Relaxed structures from a DFT study of the Σ5 (210)[001] symmetric tilt grain boundary in fluorite CoSi2

They can include metastable forms and reference structures, such as a clean host or a free molecule. Learned potentials proposed many of the starting structures, and made any amorphous part.

One form of the boundary (40 Co and 80 Si atoms, net moment 2.3 μB), relaxed in r2SCAN:
120
Lattice="7.9733 5.943 0 -2.6578 5.943 0 0 0 23.8697" pbc="T T T"
Si 2.648 5.432 0.334
Si 5.315 5.427 0.337
Si 0.013 5.423 0.352
Si 5.304 11.362 0.353
Co 1.321 1.245 1
Co 3.99 7.205 0.987
Si 2.661 3.045 1.54
Si -0.004 3.06 1.54
Si 2.643 8.993 1.546
Si 5.323 9.008 1.549
Co 1.348 4.846 2.13
Co 3.964 10.799 2.138
Si 2.679 6.598 2.74
Si 5.3 6.617 2.744
Si 0.011 0.66 2.761
Si -0.023 6.582 2.754
Co 1.314 8.364 3.367
Co 6.657 8.417 3.4
Si 2.668 4.242 3.884
Si 0.085 4.251 3.88
Si 5.288 4.261 3.889
Si 5.251 10.217 3.88
Co -1.311 5.936 4.71
Co 3.976 6.006 4.669
Si 0.128 1.842 5.047
Si 2.653 7.851 5.048
Si 5.186 7.863 4.987
Si 0.003 7.766 5.107
Co 1.438 3.611 5.736
Co 3.884 9.585 5.745
Co -1.31 3.481 5.813
Si 2.38 5.747 6.276
Si 5.61 5.823 6.269
Si 0.035 5.428 6.438
Si 5.286 11.432 6.426
Co 4.028 4.503 6.888
Si 2.647 2.874 7.612
Si 0.116 3.045 7.591
Si 2.666 8.789 7.617
Si 5.214 8.959 7.575
Co 6.666 7.181 7.824
Co 1.291 6.954 7.876
Si 2.715 5.239 8.73
Si 5.292 5.297 8.71
Si 5.247 11.29 8.813
Si 0.051 5.273 8.86
Co 1.349 3.488 9.387
Co 3.987 9.457 9.355
Si -0.025 1.724 9.887
Si 0.025 7.64 9.891
Si 2.64 7.636 9.878
Si 5.349 7.661 9.865
Co 4.005 5.9 10.448
Co -1.342 5.874 10.465
Si 2.678 4.112 11.142
Si 5.321 4.108 11.141
Si 0.001 4.086 11.161
Si 5.306 10.029 11.159
Co 1.335 8.24 11.667
Co 6.644 8.233 11.673
Si 0.012 0.524 12.288
Si 0.001 6.459 12.272
Si 2.668 6.454 12.268
Si 5.303 6.463 12.287
Co 1.326 4.681 12.922
Co 3.995 10.641 12.935
Si -0.007 2.878 13.484
Si 2.673 2.893 13.481
Si 2.654 8.841 13.475
Si 5.32 8.826 13.474
Co 1.352 1.087 14.073
Co 3.967 7.04 14.065
Si 0.016 5.269 14.678
Si 2.636 5.288 14.675
Si 5.339 5.304 14.689
Si 5.305 11.226 14.696
Co -1.342 3.468 15.335
Co 4.001 3.521 15.302
Si 0.065 1.669 15.815
Si 0.027 7.625 15.824
Si 2.648 7.644 15.819
Si 5.231 7.635 15.815
Co 1.34 5.88 16.604
Co 6.627 5.95 16.645
Si 0.13 4.023 16.922
Si 2.662 4.035 16.983
Si 5.313 4.12 17.042
Si 5.188 10.044 16.982
Co 1.431 2.301 17.68
Co 3.878 8.275 17.671
Co 6.626 8.405 17.748
Si -0.295 6.063 18.203
Si 2.936 6.139 18.211
Si 0.03 0.454 18.36
Si 5.28 6.458 18.372
Co 1.288 7.383 18.823
Si 0.102 2.927 19.509
Si 5.199 8.841 19.526
Si 2.669 9.012 19.547
Si 2.65 3.097 19.551
Co -1.35 4.705 19.759
Co 4.024 4.932 19.811
Si 0.023 6.589 20.645
Si 0.069 0.596 20.748
Si 2.601 6.647 20.665
Si 5.264 6.613 20.795
Co 1.329 2.429 21.289
Co 3.967 8.398 21.322
Si -0.034 4.225 21.8
Si 5.291 4.246 21.826
Si 2.675 4.25 21.813
Si 5.34 10.161 21.822
Co 1.31 5.986 22.383
Co 6.658 6.012 22.4
Si 0.009 1.857 23.094
Si -0.006 7.778 23.075
Si 2.638 7.774 23.077
Si 5.314 7.8 23.096
Co 3.98 3.646 23.602
Co -1.328 3.653 23.608

One form of the boundary (20 Co and 40 Si atoms), relaxed in r2SCAN:
60
Lattice="5.3155 0 0 -2.6578 5.943 0 0 0 23.9259" pbc="T T T"
Si -0.003 5.586 0.367
Si 2.661 5.586 0.367
Co 3.987 1.424 0.994
Si 0.002 3.218 1.565
Si 2.656 3.218 1.565
Co -1.329 5.006 2.167
Si -0.02 0.818 2.754
Si 2.678 0.818 2.754
Co 1.329 2.61 3.381
Si -0.014 4.424 3.931
Si 2.672 4.424 3.931
Co 3.987 0.202 4.682
Si -0.058 2.092 5.029
Si 2.716 2.092 5.029
Co -1.329 3.788 5.778
Si 0.18 0.012 6.377
Si 2.478 0.012 6.377
Co 1.329 4.479 6.884
Si 0.005 2.783 7.625
Si 2.652 2.783 7.625
Co 1.329 0.969 8.119
Si 0.023 5.113 8.783
Si 2.635 5.113 8.783
Co -1.329 3.329 9.37
Si 0.012 1.549 9.965
Si 2.645 1.549 9.965
Co 1.329 5.719 10.523
Si -0.003 3.934 11.166
Si 2.66 3.934 11.166
Co 1.329 2.145 11.746
Si -0.003 0.357 12.33
Si 2.661 0.357 12.33
Co -1.329 4.519 12.957
Si 0.002 2.725 13.528
Si 2.656 2.725 13.528
Co 3.987 0.937 14.13
Si -0.02 5.125 14.717
Si 2.678 5.125 14.717
Co 1.329 3.333 15.344
Si -0.014 1.519 15.894
Si 2.672 1.519 15.894
Co -1.329 5.741 16.645
Si -0.058 3.851 16.992
Si 2.716 3.851 16.992
Co 3.987 2.155 17.741
Si 0.18 5.931 18.34
Si 2.478 5.931 18.34
Co 1.329 1.464 18.847
Si 0.005 3.16 19.588
Si 2.652 3.16 19.588
Co 1.329 4.974 20.082
Si 0.023 0.83 20.746
Si 2.635 0.83 20.746
Co 3.987 2.614 21.333
Si 0.012 4.393 21.928
Si 2.645 4.393 21.928
Co 1.329 0.224 22.486
Si -0.003 2.009 23.129
Si 2.66 2.009 23.129
Co 1.329 3.798 23.709

The cleaved cell (24 Co and 48 Si atoms, net moment 2 μB), relaxed in r2SCAN:
72
Lattice="5.3155 0 0 -2.6578 5.943 0 0 0 41.2522" pbc="T T F"
Si -1.287 3.519 7.101
Si 1.29 3.519 7.101
Co 2.659 1.816 7.568
Si 1.301 0.02 8.115
Si 4.018 0.02 8.115
Co 0.002 4.201 8.813
Si 1.343 2.387 9.364
Si 3.976 2.387 9.364
Co 0.002 0.613 9.946
Si -1.329 4.79 10.561
Si 1.333 4.79 10.561
Co 2.659 2.999 11.141
Si 1.339 1.196 11.722
Si 3.98 1.196 11.722
Co 0.002 5.356 12.363
Si -1.338 3.577 12.935
Si 1.341 3.577 12.935
Co 0.002 1.773 13.491
Si 1.327 0.003 14.123
Si 3.992 0.003 14.123
Co 2.659 4.15 14.807
Si 1.268 2.377 15.243
Si 4.051 2.377 15.243
Co 2.659 0.691 15.928
Si -1.268 4.823 16.488
Si 1.272 4.823 16.488
Co 2.659 2.982 17.128
Co 0.002 2.98 17.182
Si 1.256 1.098 17.68
Si 4.062 1.098 17.68
Co 2.659 5.226 18.378
Si -1.24 3.562 19.061
Si 1.244 3.562 19.061
Co 2.659 1.774 19.374
Si -1.278 5.892 20.01
Si 1.281 5.892 20.01
Si 1.288 2.233 21.201
Si 4.031 2.233 21.201
Co 0.002 4.207 21.199
Si -1.271 5.891 22.392
Si 1.274 5.891 22.392
Co 2.659 1.784 22.938
Si -1.316 3.555 23.476
Si 1.319 3.555 23.476
Co 2.659 5.347 24.02
Si 1.339 1.186 24.744
Si 3.98 1.186 24.744
Co 0.002 2.984 25.236
Si -1.338 4.762 25.863
Si 1.341 4.762 25.863
Co 2.659 0.588 26.512
Si 1.32 2.384 27.06
Si 3.999 2.384 27.06
Co 2.659 4.178 27.632
Si 1.329 0.004 28.279
Si 3.99 0.004 28.279
Co 0.002 1.816 28.905
Si -1.396 3.577 29.398
Si 1.399 3.577 29.398
Co 0.002 5.25 30.083
Si 1.415 1.135 30.602
Si 3.904 1.135 30.602
Co 0.002 2.994 31.251
Co 2.659 2.969 31.292
Si -1.391 4.841 31.895
Si 1.395 4.841 31.895
Co 0.002 0.756 32.312
Si 1.398 2.421 33.294
Si 3.921 2.421 33.294
Co 0.002 4.244 33.609
Si 1.25 0.04 34.152
Si 4.069 0.04 34.152

The cleaved cell (24 Co and 48 Si atoms, net moment 1.1 μB), relaxed in r2SCAN:
72
Lattice="5.3155 0 0 -2.6578 5.943 0 0 0 41.2522" pbc="T T F"
Si -1.375 5.927 7.083
Si 1.379 5.927 7.083
Co 0.002 4.214 7.547
Si 1.352 2.404 8.093
Si 3.967 2.404 8.093
Co 0.002 0.64 8.83
Si -1.312 4.766 9.345
Si 1.315 4.766 9.345
Co 2.659 2.997 9.931
Si 1.358 1.211 10.542
Si 3.96 1.211 10.542
Co 0.002 5.341 11.144
Si -1.347 3.57 11.733
Si 1.35 3.57 11.733
Co 0.002 1.771 12.3
Si -1.324 5.94 12.92
Si 1.327 5.94 12.92
Co 2.659 4.146 13.603
Si 1.268 2.374 14.048
Si 4.051 2.374 14.048
Co 2.659 0.685 14.731
Si -1.268 4.818 15.287
Si 1.272 4.818 15.287
Co 2.659 2.98 15.931
Co 0.002 2.976 15.986
Si 1.257 1.094 16.481
Si 4.062 1.094 16.481
Co 2.659 5.222 17.18
Si -1.24 3.558 17.863
Si 1.243 3.558 17.863
Co 2.659 1.77 18.177
Si -1.277 5.887 18.811
Si 1.281 5.887 18.811
Si 1.289 2.228 20.003
Si 4.03 2.228 20.003
Co 0.002 4.201 20.003
Si -1.271 5.887 21.193
Si 1.275 5.887 21.193
Co 2.659 1.779 21.742
Si -1.316 3.55 22.277
Si 1.319 3.55 22.277
Co 2.659 5.342 22.819
Si 1.339 1.179 23.547
Si 3.98 1.179 23.547
Co 0.002 2.976 24.038
Si -1.338 4.755 24.662
Si 1.341 4.755 24.662
Co 2.659 0.581 25.315
Si 1.317 2.377 25.865
Si 4.002 2.377 25.865
Co 2.659 4.175 26.427
Si 1.327 0.001 27.081
Si 3.992 0.001 27.081
Co 0.002 1.798 27.726
Si -1.395 3.579 28.187
Si 1.398 3.579 28.187
Co 0.002 5.255 28.884
Si 1.389 1.124 29.445
Si 3.93 1.124 29.445
Co 0.002 2.952 30.01
Co 2.659 2.975 30.085
Si -1.412 4.873 30.671
Si 1.416 4.873 30.671
Co 0.002 0.738 31.314
Si 1.404 2.4 31.987
Si 3.915 2.4 31.987
Co 0.002 4.174 32.229
Si 1.365 0.021 33.13
Si 3.954 0.021 33.13
Co 2.659 1.892 33.769
Si -1.228 3.687 34.169
Si 1.232 3.687 34.169
